Relaxed structures: Pm-3m RuAl(111) on P63/mmc Er(0001)

3 cells of RuAl(111) on 4 of Er(0001), with [11-2] along [11-20]; the film is strained by −2.2% and −2.2% in the plane and +1.8% along its normal. The learned potential PET-MAD placed the film on the substrate, for up to three pairs of terminations. DFT then relaxed up to 6 Å on each side of the interface, with the rest of the substrate held and the rest of the film rigid, and the same atoms of each slab alone.

The interface (21 Al, 20 Er and 21 Ru atoms), relaxed in r2SCAN+rVV10:
62
Lattice="7.1369 0 0 -3.5685 6.1808 0 0 0 38.4" pbc="T T F"
Er 1.785 1.017 6.904
Er 5.353 1.017 6.904
Er 0 4.107 6.904
Er 3.569 4.107 6.904
Er 0.001 2.058 9.677
Er 3.569 2.058 9.677
Er -1.784 5.148 9.677
Er 1.785 5.148 9.677
Er 1.784 1.03 12.565
Er 5.353 1.03 12.565
Er 0 4.12 12.565
Er 3.569 4.12 12.565
Er 0.038 1.996 15.336
Er 3.559 2.122 15.345
Er 1.712 5.097 15.326
Er -1.79 5.136 15.378
Er 5.295 0.987 18.073
Er 2.167 1.01 18.523
Er -0.258 3.696 18.515
Er 3.293 4.457 18.519
Ru 0.205 1.012 20.022
Ru 4.253 2.764 20.025
Ru 0.707 5.387 20.026
Al 1.72 3.055 20.881
Al -1.846 5.115 20.863
Al 5.289 0.992 21.282
Ru 2.835 0.992 21.717
Ru -0.625 3.119 21.717
Ru 2.949 5.052 21.717
Al 0.512 0.993 22.732
Al 4.106 3.038 22.733
Al 0.538 5.127 22.732
Ru 1.718 3.052 23.523
Ru -1.851 5.112 23.521
Ru 5.286 0.991 23.64
Al 2.881 0.991 24.426
Al -0.649 3.074 24.425
Al 2.92 5.089 24.425
Ru 0.522 0.99 25.309
Ru 4.098 3.046 25.309
Ru 0.53 5.115 25.308
Al 5.283 0.987 26.195
Al 1.715 3.047 26.195
Al -1.854 5.107 26.195
Ru 2.906 0.987 27.06
Ru -0.663 3.047 27.06
Ru 2.906 5.108 27.06
Al 0.527 0.987 27.931
Al 4.095 3.047 27.931
Al 0.527 5.107 27.931
Ru 5.285 0.987 28.8
Ru 1.717 3.047 28.8
Ru -1.852 5.107 28.8
Al 2.907 0.987 29.638
Al -0.662 3.047 29.638
Al 2.907 5.107 29.638
Ru 0.529 0.987 30.59
Ru 4.098 3.047 30.59
Ru 0.529 5.108 30.59
Al 5.287 0.987 31.321
Al 1.719 3.047 31.321
Al -1.85 5.107 31.321

The strained slab of Pm-3m RuAl(111) alone (21 Al and 21 Ru atoms), relaxed in r2SCAN+rVV10:
42
Lattice="7.1369 0 0 -3.5685 6.1808 0 0 0 25.6" pbc="T T F"
Ru 0.517 0.98 7.214
Ru 4.084 3.042 7.215
Ru 0.518 5.103 7.216
Al 5.275 0.982 8.005
Al 1.705 3.04 8.005
Al -1.863 5.101 8.005
Ru 2.895 0.98 8.814
Ru -0.674 3.041 8.815
Ru 2.894 5.1 8.813
Al 0.515 0.979 9.721
Al 4.083 3.039 9.722
Al 0.515 5.099 9.722
Ru 5.272 0.978 10.587
Ru 1.704 3.038 10.587
Ru -1.865 5.098 10.587
Al 2.894 0.979 11.446
Al -0.675 3.039 11.447
Al 2.894 5.099 11.446
Ru 0.515 0.98 12.306
Ru 4.084 3.04 12.306
Ru 0.515 5.1 12.306
Al 5.273 0.98 13.21
Al 1.704 3.04 13.21
Al -1.864 5.1 13.21
Ru 2.895 0.98 14.075
Ru -0.673 3.04 14.075
Ru 2.895 5.1 14.075
Al 0.516 0.979 14.946
Al 4.085 3.04 14.946
Al 0.516 5.1 14.946
Ru 5.275 0.979 15.815
Ru 1.706 3.04 15.815
Ru -1.862 5.1 15.815
Al 2.896 0.979 16.653
Al -0.672 3.04 16.653
Al 2.896 5.1 16.653
Ru 0.519 0.98 17.605
Ru 4.087 3.04 17.605
Ru 0.519 5.1 17.605
Al 5.277 0.979 18.336
Al 1.708 3.04 18.336
Al -1.86 5.1 18.336

The interface (21 Al, 20 Er and 21 Ru atoms), relaxed in r2SCAN+rVV10:
62
Lattice="7.1369 0 0 -3.5685 6.1808 0 0 0 38.4" pbc="T T F"
Er 1.785 1.017 6.915
Er 5.353 1.017 6.915
Er 0 4.107 6.915
Er 3.569 4.107 6.915
Er 0.001 2.058 9.688
Er 3.569 2.058 9.688
Er -1.784 5.148 9.688
Er 1.785 5.148 9.688
Er 1.784 1.03 12.576
Er 5.353 1.03 12.576
Er 0 4.12 12.576
Er 3.569 4.12 12.576
Er -1.69 5.054 15.349
Er 3.447 2.025 15.357
Er 0.006 2.057 15.39
Er 1.829 5.269 15.357
Er 3.58 4.102 17.981
Er 1.516 0.429 18.456
Er 4.997 1.548 18.465
Er 0.66 4.157 18.463
Al 2.443 2.169 20.293
Al -1.318 4.091 20.291
Al 2.482 6.053 20.291
Ru 0.011 2.049 20.787
Ru 0.019 6.166 20.767
Ru 3.58 4.102 20.959
Al 1.221 0.017 21.886
Al 4.79 2.017 21.894
Al 1.17 4.106 21.893
Ru 2.396 2.045 22.746
Ru -1.178 4.111 22.744
Ru 2.394 6.163 22.745
Al 0.015 2.049 23.594
Al 3.584 4.106 23.635
Al 0.016 6.168 23.6
Ru 4.778 2.044 24.502
Ru 1.2 4.108 24.501
Ru -2.362 6.174 24.501
Al 2.396 2.05 25.35
Al -1.175 4.109 25.349
Al 2.396 6.167 25.349
Ru 0.016 2.05 26.257
Ru 3.585 4.11 26.257
Ru 0.016 6.17 26.257
Al 4.775 2.049 27.129
Al 1.206 4.109 27.129
Al -2.362 6.17 27.129
Ru 2.398 2.049 27.972
Ru -1.171 4.109 27.972
Ru 2.398 6.17 27.972
Al 0.018 2.05 28.845
Al 3.587 4.11 28.845
Al 0.018 6.17 28.845
Ru 4.775 2.049 29.764
Ru 1.207 4.109 29.764
Ru -2.362 6.169 29.764
Al 2.397 2.048 30.574
Al -1.171 4.109 30.574
Al 2.397 6.169 30.574
Ru 0.021 2.047 31.325
Ru 3.59 4.107 31.325
Ru 0.021 6.167 31.325

The strained slab of Pm-3m RuAl(111) alone (21 Al and 21 Ru atoms), relaxed in r2SCAN+rVV10:
42
Lattice="7.1369 0 0 -3.5685 6.1808 0 0 0 25.6" pbc="T T F"
Al 2.397 2.045 7.257
Al -1.172 4.105 7.257
Al 2.397 6.165 7.257
Ru 0.016 2.041 7.965
Ru 3.585 4.102 7.965
Ru 0.016 6.162 7.965
Al 4.774 2.042 8.94
Al 1.206 4.102 8.94
Al -2.362 6.163 8.94
Ru 2.396 2.042 9.766
Ru -1.173 4.102 9.766
Ru 2.396 6.163 9.766
Al 0.017 2.043 10.624
Al 3.585 4.103 10.624
Al 0.017 6.163 10.624
Ru 4.774 2.042 11.513
Ru 1.206 4.102 11.513
Ru -2.362 6.162 11.513
Al 2.395 2.041 12.362
Al -1.173 4.101 12.362
Al 2.395 6.162 12.362
Ru 0.016 2.042 13.269
Ru 3.585 4.102 13.269
Ru 0.016 6.162 13.269
Al 4.775 2.041 14.142
Al 1.207 4.101 14.142
Al -2.362 6.162 14.142
Ru 2.398 2.041 14.985
Ru -1.171 4.101 14.985
Ru 2.398 6.162 14.985
Al 0.018 2.042 15.857
Al 3.587 4.102 15.857
Al 0.018 6.162 15.857
Ru 4.775 2.041 16.776
Ru 1.207 4.101 16.776
Ru -2.362 6.161 16.776
Al 2.397 2.04 17.586
Al -1.171 4.1 17.586
Al 2.397 6.161 17.586
Ru 0.021 2.038 18.338
Ru 3.589 4.099 18.338
Ru 0.021 6.159 18.338
